Relaxed structures from a DFT study of Cl substituting for Ti at the metastable form of the coincidence interface of C54 TiSi2(001) with N-terminated wurtzite AlN(000-1)

They can include metastable forms and reference structures, such as a clean host or a free molecule. Learned potentials proposed many of the starting structures, and made any amorphous part.

A periodic cell (1 Cl, 64 Si and 31 Ti atoms), relaxed in r2SCAN:
96
Lattice="9.5577 0 0 4.7789 8.228 8.5215 4.7789 -8.228 8.5215" pbc="T T T"
Si 3.606 -0.712 2.011
Si 8.403 -0.702 2.008
Si 1.216 0.724 1.995
Si 6 0.734 2.003
Si 7.224 -1.32 4.14
Ti 4.818 -0.006 4.127
Ti 9.603 0.018 4.147
Si 7.214 1.326 4.125
Si 2.407 1.351 4.086
Si 4.823 2.761 4.087
Si 9.574 2.787 4.126
Si 4.812 -2.782 4.151
Si 9.607 -2.794 4.158
Si 2.417 -1.326 4.151
Si 8.417 -4.857 6.244
Si 3.555 0.734 6.197
Ti 10.772 2.037 6.218
Ti 6.016 2.069 6.218
Si 3.677 3.378 6.196
Si 3.617 -4.833 6.28
Si 6.01 -3.412 6.285
Si 10.775 -3.402 6.277
Ti 3.612 -2.067 6.274
Ti 8.386 -2.065 6.276
Si 6.023 -0.756 6.254
Si 10.78 -0.739 6.274
Si 8.397 0.732 6.271
Si 8.391 3.378 6.27
Si 6.008 4.849 6.275
Si 10.767 4.867 6.256
Si 4.994 0.92 8.121
Si 11.793 3.186 8.121
Si 4.816 -6.881 8.391
Si 9.583 -6.893 8.381
Si 11.974 -5.462 8.392
Si 7.205 -5.45 8.383
Ti 4.811 -4.138 8.4
Ti 9.59 -4.12 8.403
Si 7.209 -2.809 8.41
Si 11.976 -2.809 8.399
Si 4.802 -1.444 8.445
Si 9.603 -1.351 8.41
Ti 7.231 -0.02 8.428
Ti 12.008 -0.027 8.399
Si 9.635 1.356 8.404
Si 7.151 2.758 8.405
Ti 4.781 4.141 8.4
Ti 9.557 4.135 8.427
Si 7.185 5.462 8.409
Si 11.987 5.555 8.442
Si 4.813 6.919 8.399
Si 9.579 6.92 8.412
Cl 13.175 2.055 9.459
Ti 8.394 -6.176 10.508
Ti 13.173 -6.175 10.518
Si 6.011 -4.852 10.523
Si 10.794 -4.841 10.516
Si 8.404 -3.407 10.534
Si 13.166 -3.415 10.532
Ti 10.793 -2.099 10.538
Si 10.707 0.609 10.55
Ti 8.394 2.054 10.535
Ti 5.996 6.206 10.537
Ti 6.019 -2.107 10.552
Si 13.164 -0.866 10.582
Si 8.42 -0.767 10.559
Si 6.141 0.624 10.616
Si 6.082 3.501 10.552
Si 10.647 3.483 10.615
Si 8.37 4.878 10.561
Si 13.184 4.977 10.584
Ti 10.77 6.212 10.552
Si 12.048 1.413 12.546
Si 14.296 2.698 12.548
Ti 7.192 -4.106 12.648
Ti 11.965 -4.13 12.668
Si 9.593 -2.791 12.671
Si 14.342 -2.796 12.66
Si 7.199 -1.335 12.673
Si 11.961 -1.321 12.68
Ti 9.596 0.001 12.688
Ti 14.375 -0.031 12.673
Si 7.217 1.359 12.688
Si 9.572 2.751 12.689
Ti 7.194 4.113 12.688
Ti 11.972 4.147 12.673
Ti 8.397 -2.053 14.795
Ti 13.181 -2.058 14.797
Si 10.795 -0.715 14.799
Si 15.56 -0.707 14.805
Si 8.397 0.716 14.803
Si 13.152 0.74 14.767
Ti 10.794 2.045 14.774
Ti 15.552 2.061 14.774
Ti 11.979 0.009 16.924
Ti 16.757 0.027 16.921

A periodic cell (64 Si and 32 Ti atoms), relaxed in r2SCAN:
96
Lattice="9.5577 0 0 4.7789 8.228 8.5215 4.7789 -8.228 8.5215" pbc="T T T"
Si 3.616 -0.724 2.005
Si 8.395 -0.724 2.005
Si 1.225 0.721 2.006
Si 6.004 0.721 2.006
Si 4.811 -2.781 4.135
Si 9.59 -2.781 4.135
Si 2.42 -1.336 4.136
Si 7.198 -1.336 4.136
Ti 4.81 0.002 4.137
Ti 9.589 0.002 4.137
Si 2.421 1.333 4.135
Si 7.2 1.333 4.135
Si 4.809 2.778 4.136
Si 9.588 2.778 4.136
Si 3.616 -4.838 6.266
Si 8.395 -4.838 6.266
Si 6.004 -3.393 6.267
Si 10.783 -3.393 6.266
Ti 3.615 -2.062 6.265
Ti 8.394 -2.062 6.265
Si 6.006 -0.724 6.266
Si 10.785 -0.724 6.266
Si 3.615 0.721 6.267
Si 8.393 0.72 6.266
Ti 6.004 2.052 6.265
Ti 10.784 2.052 6.265
Si 3.616 3.39 6.266
Si 8.395 3.39 6.266
Si 6.004 4.835 6.267
Si 10.783 4.835 6.267
Si 4.811 -6.895 8.396
Si 9.589 -6.895 8.396
Si 7.199 -5.45 8.397
Si 11.977 -5.45 8.397
Ti 4.81 -4.113 8.398
Ti 9.589 -4.113 8.398
Si 7.2 -2.781 8.396
Si 11.979 -2.781 8.396
Si 4.809 -1.336 8.397
Si 9.588 -1.336 8.397
Ti 7.199 0.002 8.398
Ti 11.979 0.002 8.398
Si 4.811 1.333 8.396
Si 9.589 1.333 8.396
Si 7.198 2.778 8.396
Si 11.977 2.778 8.397
Ti 4.81 4.116 8.398
Ti 9.589 4.115 8.398
Si 7.2 5.447 8.396
Si 11.979 5.447 8.396
Si 4.809 6.892 8.397
Si 9.588 6.892 8.397
Ti 8.394 -6.176 10.526
Ti 13.173 -6.176 10.525
Si 6.006 -4.838 10.526
Si 10.785 -4.838 10.526
Si 8.393 -3.393 10.527
Si 13.173 -3.393 10.527
Ti 6.004 -2.062 10.525
Ti 10.783 -2.062 10.525
Si 8.395 -0.724 10.526
Si 13.174 -0.724 10.526
Si 6.004 0.721 10.527
Si 10.783 0.72 10.527
Ti 8.394 2.052 10.525
Ti 13.173 2.052 10.525
Si 6.006 3.39 10.526
Si 10.785 3.39 10.526
Si 8.394 4.835 10.527
Si 13.172 4.835 10.527
Ti 6.005 6.166 10.525
Ti 10.784 6.166 10.525
Ti 7.2 -4.112 12.659
Ti 11.978 -4.112 12.658
Si 9.589 -2.781 12.656
Si 14.368 -2.781 12.656
Si 7.198 -1.336 12.657
Si 11.977 -1.336 12.657
Ti 9.589 0.002 12.659
Ti 14.368 0.002 12.659
Si 7.2 1.333 12.656
Si 11.979 1.334 12.657
Si 9.588 2.778 12.658
Si 14.367 2.778 12.658
Ti 7.2 4.116 12.659
Ti 11.979 4.116 12.659
Ti 8.394 -2.062 14.786
Ti 13.173 -2.061 14.786
Si 10.785 -0.724 14.787
Si 15.563 -0.724 14.787
Si 8.393 0.721 14.788
Si 13.173 0.721 14.788
Ti 10.783 2.052 14.786
Ti 15.562 2.052 14.786
Ti 11.979 0.002 16.919
Ti 16.757 0.002 16.919

A periodic cell (36 Al, 1 Cl, 36 N, 54 Si and 26 Ti atoms), relaxed in r2SCAN with the first 30 atoms held:
153
Lattice="9.5153 0 0 4.7153 8.2648 0 0.8578 1.5843 25.1035" pbc="T T T"
N 3.264 2.288 20.747
N 4.846 5.055 20.742
N 11.171 5.067 20.727
N 8.016 5.071 20.821
N 9.573 7.799 20.839
N 6.41 7.801 20.876
N 6.425 2.31 20.958
N 9.617 2.317 20.951
N 12.746 7.788 20.97
Al 4.761 3.267 21.393
Al 11.278 3.281 21.377
Al 6.401 5.943 21.395
Al 12.765 5.861 21.38
Al 9.617 5.959 21.353
Al 7.999 8.756 21.404
Al 8.016 3.275 21.486
Al 11.121 8.715 21.503
Al 14.354 8.726 21.539
Si 3.304 4.128 23.579
Ti 5.778 2.685 23.942
Si 5.774 5.519 23.864
Si 10.285 5.495 23.869
Si 7.996 9.505 23.86
Ti 10.445 2.698 23.997
Si 8.1 3.957 23.974
Ti 8.064 6.863 24.004
Ti 12.829 6.898 23.989
Si 5.597 8.288 24.005
Si 10.604 8.311 23.977
Si 12.884 9.576 24.112
Si 3.579 1.77 0.898
Ti 10.778 3.159 0.859
Si 1.334 0.427 0.971
Si 6.041 0.409 1.014
Si 8.383 1.759 1.009
Ti 6.011 3.159 0.964
Si 3.671 4.552 0.968
Si 8.434 4.555 0.976
Si 5.949 5.897 0.988
Si 10.73 5.897 1.005
Ti 8.362 7.286 0.956
Ti 13.139 7.283 1.103
Si 3.636 0.435 3.097
Si 1.173 1.781 3.075
Si 5.932 1.766 3.118
Ti 3.591 3.136 3.1
Ti 8.336 3.167 3.119
Si 5.985 4.544 3.116
Si 10.759 4.512 3.09
Si 3.532 5.851 3.149
Si 8.286 5.9 3.107
Ti 5.934 7.295 3.114
Ti 10.702 7.278 3.142
Si 8.379 0.435 3.155
Ti 2.371 1.069 5.235
Ti 7.135 1.06 5.249
Si 9.539 2.444 5.229
Si 2.34 3.782 5.23
Si 7.092 3.818 5.229
Ti 9.499 5.196 5.221
Si 7.141 6.61 5.245
Si 4.689 7.941 5.244
Si 4.781 2.439 5.263
Ti 4.74 5.193 5.254
Si 11.904 6.599 5.266
Si 9.428 7.959 5.257
Si 7.107 2.449 7.32
Si 4.644 3.785 7.344
Si 9.465 6.583 7.34
Ti 9.505 1.062 7.375
Si 2.371 2.454 7.413
Si 9.47 3.813 7.354
Ti 7.041 5.212 7.38
Ti 11.873 5.176 7.352
Si 4.694 6.635 7.388
Si 7.016 7.931 7.38
Si 11.789 7.933 7.431
Ti 4.71 1.052 7.489
Si 8.168 1.762 9.368
Ti 5.89 3.096 9.415
Si 8.328 4.532 9.43
Si 10.659 5.858 9.372
Si 3.589 4.488 9.536
Si 5.761 6.012 9.516
Ti 8.173 7.158 9.545
Ti 10.513 3.02 9.558
Si 5.869 8.537 9.589
Si 3.435 1.921 9.722
Ti 12.95 7.286 9.685
Si 10.503 8.471 9.67
Si 9.376 0.852 11.543
Ti 8.155 3.182 11.541
Ti 9.543 5.65 11.508
Si 8.316 8.627 11.534
Si 7 0.764 11.584
Cl 5.832 3.782 11.626
Si 12.368 5.733 11.672
Si 7.033 5.851 11.651
Si 11.178 3.674 11.803
N 8.105 8.774 13.327
N 6.496 6.029 13.397
N 12.847 5.965 13.443
N 11.286 8.745 13.382
N 14.435 8.754 13.361
N 11.291 3.225 13.544
N 8.117 3.214 13.614
N 9.666 6.019 13.578
Al 8.098 5.056 14.036
Al 6.489 7.842 13.954
Al 9.701 7.83 14.003
Al 12.858 7.807 13.991
Al 3.363 2.319 14.086
Al 6.538 2.309 14.126
Al 9.679 2.302 14.066
N 4.935 3.221 14.073
Al 4.916 5.065 14.067
Al 11.232 5.094 14.085
N 8.044 5.069 15.943
N 6.467 7.835 15.859
N 12.818 7.828 15.888
N 9.648 7.861 15.903
N 6.572 2.246 16.014
N 3.24 2.251 15.977
N 9.674 2.288 15.951
N 11.244 5.066 15.965
N 4.896 5.17 15.963
Al 4.912 3.222 16.259
Al 8.089 3.218 16.516
Al 11.23 3.21 16.511
Al 6.479 6.016 16.495
Al 9.63 6.004 16.452
Al 12.824 6.016 16.503
Al 8.034 8.726 16.503
Al 11.242 8.731 16.54
Al 14.394 8.735 16.512
N 4.894 3.221 18.297
N 9.614 5.999 18.348
N 8.065 3.225 18.432
N 11.205 3.223 18.39
N 6.465 6.005 18.38
N 12.794 6.012 18.383
N 8.019 8.71 18.386
N 11.211 8.724 18.446
N 14.363 8.734 18.426
Al 3.312 2.309 18.862
Al 4.872 5.046 18.857
Al 8.04 5.072 18.923
Al 11.201 5.072 18.864
Al 9.605 7.81 18.946
Al 6.448 2.321 18.953
Al 9.641 2.309 19.005
Al 6.438 7.813 18.981
Al 12.785 7.809 19.026

A periodic cell (36 Al, 1 Cl, 36 N, 54 Si and 26 Ti atoms), relaxed in r2SCAN with the first 30 atoms held:
153
Lattice="9.5153 0 0 4.7153 8.2648 0 0.8578 1.5843 25.1035" pbc="T T T"
N 3.264 2.288 20.747
N 4.846 5.055 20.742
N 11.171 5.067 20.727
N 8.016 5.071 20.821
N 9.573 7.799 20.839
N 6.41 7.801 20.876
N 6.425 2.31 20.958
N 9.617 2.317 20.951
N 12.746 7.788 20.97
Al 4.761 3.267 21.393
Al 11.278 3.281 21.377
Al 6.401 5.943 21.395
Al 12.765 5.861 21.38
Al 9.617 5.959 21.353
Al 7.999 8.756 21.404
Al 8.016 3.275 21.486
Al 11.121 8.715 21.503
Al 14.354 8.726 21.539
Si 3.304 4.128 23.579
Ti 5.778 2.685 23.942
Si 5.774 5.519 23.864
Si 10.285 5.495 23.869
Si 7.996 9.505 23.86
Ti 10.445 2.698 23.997
Si 8.1 3.957 23.974
Ti 8.064 6.863 24.004
Ti 12.829 6.898 23.989
Si 5.597 8.288 24.005
Si 10.604 8.311 23.977
Si 12.884 9.576 24.112
Ti 10.855 3.231 0.849
Si 3.658 1.841 0.911
Ti 8.436 7.366 0.948
Si 1.408 0.5 0.954
Si 6.111 0.496 1.007
Si 8.456 1.839 1.014
Ti 6.09 3.24 0.966
Si 3.748 4.63 0.954
Si 8.508 4.631 0.964
Si 6.025 5.98 0.997
Si 10.803 5.974 1.006
Ti 13.211 7.366 1.102
Si 3.819 0.524 3.071
Si 1.352 1.863 3.061
Si 6.115 1.854 3.129
Ti 3.772 3.228 3.089
Ti 8.511 3.259 3.117
Si 6.171 4.639 3.118
Si 10.935 4.595 3.068
Si 8.462 5.993 3.101
Ti 6.112 7.387 3.111
Ti 10.882 7.368 3.128
Si 8.557 0.53 3.155
Si 3.719 5.942 3.155
Ti 2.613 1.207 5.209
Si 5.012 2.606 5.243
Si 9.769 2.584 5.206
Si 2.578 3.937 5.209
Ti 9.733 5.346 5.196
Si 7.378 6.749 5.236
Si 12.132 6.737 5.241
Si 4.925 8.079 5.242
Si 9.666 8.08 5.234
Ti 7.365 1.217 5.274
Si 7.329 3.959 5.254
Ti 4.973 5.336 5.264
Ti 9.814 1.214 7.349
Si 2.697 2.594 7.334
Si 9.795 3.944 7.276
Ti 12.154 5.332 7.326
Si 9.794 6.736 7.342
Ti 5.05 1.189 7.38
Si 7.404 2.621 7.398
Si 5.037 3.952 7.396
Ti 7.38 5.38 7.388
Si 4.995 6.773 7.396
Si 7.316 8.111 7.372
Si 12.123 8.065 7.415
Si 8.622 1.917 9.413
Si 3.886 1.954 9.449
Ti 11.026 3.397 9.437
Si 8.727 4.592 9.352
Si 3.895 4.715 9.422
Si 10.951 6.064 9.431
Si 6.171 6.245 9.491
Ti 8.54 7.428 9.535
Si 10.901 8.566 9.526
Ti 6.257 3.337 9.62
Si 6.211 8.746 9.618
Ti 13.331 7.466 9.704
Ti 8.399 3.234 11.505
Ti 4.15 3.297 11.524
Cl 8.702 5.91 11.477
Si 3.063 0.846 11.624
Si 6.939 1.063 11.594
Si 5.86 5.312 11.638
Si 3.446 5.79 11.64
Si 9.373 0.768 11.709
Si 10.983 2.701 11.837
N 11.128 8.768 13.318
N 6.298 5.854 13.385
N 7.906 8.642 13.423
N 12.639 5.938 13.456
N 14.252 8.653 13.498
N 4.711 3.149 13.557
N 11.11 3.131 13.602
N 7.984 3.238 13.564
Al 6.37 2.336 14.016
Al 6.327 7.697 13.982
Al 9.547 7.791 14.009
Al 12.643 7.77 14.013
Al 3.196 2.205 14.121
Al 9.489 2.255 14.125
Al 4.715 4.974 14.062
Al 7.947 5.035 14.104
Al 11.094 5.002 14.108
N 9.547 5.957 14.067
N 6.393 2.272 15.926
N 4.774 5.034 15.946
N 6.347 7.761 15.892
N 12.678 7.786 15.911
N 9.549 7.907 15.934
N 3.199 2.241 15.99
N 9.54 2.248 15.996
N 7.875 4.998 16.005
N 11.21 4.969 16.002
Al 9.546 5.973 16.24
Al 4.807 3.178 16.479
Al 7.951 3.189 16.532
Al 11.137 3.167 16.528
Al 6.356 5.947 16.516
Al 12.718 5.958 16.511
Al 7.94 8.681 16.508
Al 11.12 8.737 16.531
Al 14.278 8.682 16.517
N 9.56 5.979 18.284
N 4.837 3.196 18.374
N 7.99 3.192 18.445
N 11.147 3.185 18.407
N 6.388 5.979 18.394
N 12.746 5.99 18.39
N 7.95 8.692 18.393
N 11.155 8.728 18.443
N 14.3 8.707 18.433
Al 11.131 5.059 18.838
Al 3.24 2.273 18.888
Al 4.815 5.044 18.889
Al 8.004 5.065 18.89
Al 9.554 7.775 18.914
Al 6.409 2.294 19.006
Al 9.583 2.284 19.002
Al 6.379 7.792 18.979
Al 12.728 7.792 19.019

A periodic cell (36 Al, 1 Cl, 36 N, 54 Si and 26 Ti atoms), relaxed in r2SCAN with the first 30 atoms held:
153
Lattice="9.5153 0 0 4.7153 8.2648 0 0.8578 1.5843 25.1035" pbc="T T T"
N 3.264 2.288 20.747
N 4.846 5.055 20.742
N 11.171 5.067 20.727
N 8.016 5.071 20.821
N 9.573 7.799 20.839
N 6.41 7.801 20.876
N 6.425 2.31 20.958
N 9.617 2.317 20.951
N 12.746 7.788 20.97
Al 4.761 3.267 21.393
Al 11.278 3.281 21.377
Al 6.401 5.943 21.395
Al 12.765 5.861 21.38
Al 9.617 5.959 21.353
Al 7.999 8.756 21.404
Al 8.016 3.275 21.486
Al 11.121 8.715 21.503
Al 14.354 8.726 21.539
Si 3.304 4.128 23.579
Ti 5.778 2.685 23.942
Si 5.774 5.519 23.864
Si 10.285 5.495 23.869
Si 7.996 9.505 23.86
Ti 10.445 2.698 23.997
Si 8.1 3.957 23.974
Ti 8.064 6.863 24.004
Ti 12.829 6.898 23.989
Si 5.597 8.288 24.005
Si 10.604 8.311 23.977
Si 12.884 9.576 24.112
Ti 10.832 3.189 0.845
Si 3.634 1.797 0.9
Si 3.723 4.582 0.941
Ti 8.414 7.321 0.945
Si 6.083 0.446 0.998
Si 1.387 0.455 0.952
Si 8.437 1.792 1.002
Ti 6.067 3.196 0.954
Si 8.485 4.589 0.96
Si 6.005 5.938 0.988
Si 10.781 5.928 0.999
Ti 13.188 7.317 1.089
Si 3.789 0.469 3.071
Si 8.533 0.47 3.126
Si 1.323 1.814 3.057
Si 6.089 1.803 3.095
Ti 3.742 3.175 3.07
Ti 8.484 3.2 3.093
Si 10.898 4.543 3.064
Si 6.14 4.579 3.093
Si 3.691 5.888 3.127
Si 8.442 5.931 3.094
Ti 6.09 7.328 3.102
Ti 10.854 7.314 3.115
Ti 2.56 1.118 5.205
Ti 7.319 1.106 5.211
Si 4.96 2.502 5.201
Si 9.723 2.513 5.191
Si 2.536 3.851 5.19
Si 7.28 3.869 5.207
Ti 4.924 5.257 5.218
Ti 9.694 5.258 5.209
Si 7.34 6.637 5.219
Si 12.098 6.644 5.213
Si 4.882 7.999 5.218
Si 9.615 7.984 5.219
Ti 9.766 1.134 7.317
Si 2.627 2.497 7.338
Si 7.418 2.506 7.267
Si 4.898 3.866 7.28
Si 9.728 3.868 7.335
Ti 12.108 5.248 7.315
Si 7.348 7.952 7.337
Ti 5.026 1.086 7.358
Ti 7.328 5.234 7.371
Si 9.749 6.635 7.381
Si 4.956 6.703 7.365
Si 12.085 7.955 7.386
Ti 6.128 3.158 9.294
Si 8.505 1.911 9.392
Si 8.674 4.518 9.438
Si 3.805 4.603 9.444
Si 10.948 5.897 9.431
Si 6.066 5.971 9.427
Si 6.238 8.64 9.354
Si 3.786 1.789 9.455
Ti 10.923 3.132 9.505
Si 11.122 8.835 9.494
Ti 8.506 7.255 9.63
Ti 13.356 7.407 9.728
Ti 4.225 3.21 11.442
Cl 6.647 3.513 11.51
Ti 9.706 5.592 11.587
Si 10.951 7.867 11.608
Si 2.93 0.742 11.702
Si 6.582 6.642 11.656
Si 5.156 8.654 11.654
Si 12.363 5.832 11.761
Si 11.336 3.652 11.936
N 11.08 8.665 13.311
N 6.393 6.053 13.403
N 7.91 8.76 13.545
N 14.295 8.793 13.452
N 4.725 3.235 13.571
N 9.488 5.954 13.595
N 12.727 6.027 13.568
N 11.118 3.257 13.687
N 7.958 3.23 13.948
Al 6.357 2.314 13.984
Al 4.799 5.061 14.028
Al 9.494 7.795 14.034
Al 12.704 7.87 14.019
Al 3.209 2.332 14.134
Al 9.519 2.342 14.127
Al 7.931 5.043 14.125
Al 6.338 7.855 14.114
Al 11.097 5.114 14.151
N 6.33 2.242 15.935
N 4.813 5.087 15.935
N 9.54 7.835 15.936
N 12.709 7.86 15.92
N 3.209 2.3 16.015
N 9.606 2.265 16.018
N 7.936 5.127 16.015
N 11.141 5.086 16.021
N 6.343 7.828 15.976
Al 7.954 3.208 16.33
Al 4.817 3.218 16.475
Al 11.142 3.221 16.528
Al 6.373 6.005 16.541
Al 9.531 6.01 16.507
Al 12.74 6.02 16.487
Al 7.952 8.734 16.519
Al 11.115 8.742 16.535
Al 14.285 8.747 16.571
N 4.841 3.227 18.376
N 7.988 3.216 18.376
N 11.157 3.226 18.409
N 6.395 6.001 18.412
N 9.561 6 18.388
N 12.753 6.014 18.377
N 7.966 8.719 18.4
N 11.151 8.734 18.446
N 14.301 8.734 18.469
Al 3.247 2.304 18.885
Al 4.82 5.064 18.889
Al 7.985 5.051 18.905
Al 11.157 5.076 18.863
Al 6.423 2.32 18.972
Al 9.572 2.323 18.98
Al 6.386 7.816 18.985
Al 9.556 7.814 18.952
Al 12.731 7.812 19.026

A periodic cell (36 Al, 36 N, 54 Si and 27 Ti atoms), relaxed in r2SCAN with the first 30 atoms held:
153
Lattice="9.5153 0 0 4.7153 8.2648 0 0.8578 1.5843 25.1035" pbc="T T T"
N 3.264 2.288 20.747
N 4.846 5.055 20.742
N 11.171 5.067 20.727
N 8.016 5.071 20.821
N 9.573 7.799 20.839
N 6.41 7.801 20.876
N 6.425 2.31 20.958
N 9.617 2.317 20.951
N 12.746 7.788 20.97
Al 4.761 3.267 21.393
Al 11.278 3.281 21.377
Al 6.401 5.943 21.395
Al 12.765 5.861 21.38
Al 9.617 5.959 21.353
Al 7.999 8.756 21.404
Al 8.016 3.275 21.486
Al 11.121 8.715 21.503
Al 14.354 8.726 21.539
Si 3.304 4.128 23.579
Ti 5.778 2.685 23.942
Si 5.774 5.519 23.864
Si 10.285 5.495 23.869
Si 7.996 9.505 23.86
Ti 10.445 2.698 23.997
Si 8.1 3.957 23.974
Ti 8.064 6.863 24.004
Ti 12.829 6.898 23.989
Si 5.597 8.288 24.005
Si 10.604 8.311 23.977
Si 12.884 9.576 24.112
Si 3.655 1.875 0.909
Ti 10.854 3.263 0.855
Si 1.407 0.535 0.96
Si 6.113 0.527 1.011
Si 8.459 1.871 1.011
Ti 6.093 3.273 0.966
Si 3.747 4.663 0.96
Si 8.51 4.669 0.968
Si 6.026 6.015 0.995
Si 10.803 6.007 1.011
Ti 8.439 7.4 0.952
Ti 13.213 7.397 1.103
Si 3.783 0.573 3.082
Si 1.316 1.912 3.075
Si 6.08 1.903 3.129
Ti 3.735 3.275 3.097
Ti 8.479 3.301 3.114
Si 10.898 4.642 3.084
Si 6.134 4.684 3.114
Si 8.436 6.034 3.11
Ti 6.082 7.43 3.115
Ti 10.85 7.414 3.139
Si 8.528 0.572 3.15
Si 3.683 5.989 3.163
Ti 2.579 1.286 5.229
Si 9.738 2.675 5.216
Si 2.542 4.017 5.228
Si 7.301 4.037 5.235
Ti 9.704 5.421 5.23
Si 7.345 6.815 5.235
Si 4.892 8.146 5.241
Si 9.627 8.159 5.238
Ti 7.335 1.279 5.261
Si 4.971 2.679 5.251
Ti 4.944 5.41 5.261
Si 12.106 6.808 5.265
Ti 9.761 1.287 7.326
Si 7.339 2.726 7.337
Ti 4.992 1.278 7.386
Si 2.626 2.681 7.368
Si 4.922 4.038 7.385
Si 9.702 4.054 7.362
Ti 7.293 5.448 7.37
Ti 12.096 5.416 7.374
Si 9.707 6.849 7.383
Si 4.957 6.879 7.382
Si 7.304 8.149 7.388
Si 12.034 8.17 7.445
Si 8.593 2.08 9.339
Si 10.884 6.196 9.402
Si 3.831 2.042 9.459
Ti 6.182 3.548 9.526
Ti 10.978 3.527 9.495
Si 8.576 4.785 9.451
Si 6.085 6.282 9.521
Si 6.193 8.792 9.506
Si 6.319 0.936 9.613
Si 3.899 4.937 9.562
Ti 8.528 7.511 9.687
Ti 13.271 7.664 9.688
Ti 8.312 3.185 11.485
Ti 3.999 3.326 11.508
Si 7.052 5.472 11.557
Ti 9.697 5.599 11.574
Si 12.361 5.965 11.592
Si 10.926 7.917 11.558
Si 2.993 0.789 11.684
Si 9.691 0.763 11.702
Si 10.958 2.813 11.879
N 6.431 5.857 13.35
N 11.099 8.584 13.324
N 12.759 5.887 13.44
N 4.756 3.139 13.453
N 7.973 3.053 13.546
N 7.934 8.64 13.494
N 14.316 8.605 13.495
N 9.591 5.846 13.616
N 11.131 3.112 13.667
Al 6.356 2.193 13.926
Al 8.002 4.9 14.004
Al 4.85 4.967 13.973
Al 6.381 7.665 14.001
Al 9.528 7.688 14.007
Al 12.713 7.725 13.991
Al 3.24 2.201 14.099
Al 9.52 2.177 14.117
Al 11.178 4.973 14.093
N 6.391 2.197 15.875
N 4.826 4.995 15.887
N 7.968 4.959 15.927
N 6.375 7.72 15.906
N 9.556 7.753 15.911
N 12.714 7.751 15.893
N 3.24 2.218 15.975
N 9.566 2.201 15.992
N 11.184 4.982 15.973
Al 9.559 5.907 16.441
Al 4.842 3.147 16.456
Al 7.966 3.127 16.487
Al 11.155 3.137 16.497
Al 6.409 5.901 16.48
Al 12.761 5.927 16.476
Al 7.963 8.643 16.486
Al 14.305 8.643 16.519
Al 11.135 8.667 16.498
N 9.57 5.944 18.342
N 4.858 3.177 18.356
N 7.997 3.166 18.413
N 11.164 3.17 18.382
N 6.418 5.944 18.367
N 12.766 5.96 18.362
N 7.973 8.671 18.376
N 11.162 8.694 18.417
N 14.316 8.681 18.432
Al 3.256 2.258 18.881
Al 4.836 5.022 18.886
Al 8 5.022 18.92
Al 11.165 5.028 18.859
Al 9.565 7.768 18.936
Al 6.42 2.268 19
Al 9.595 2.264 18.995
Al 6.398 7.768 18.973
Al 12.741 7.769 19.015
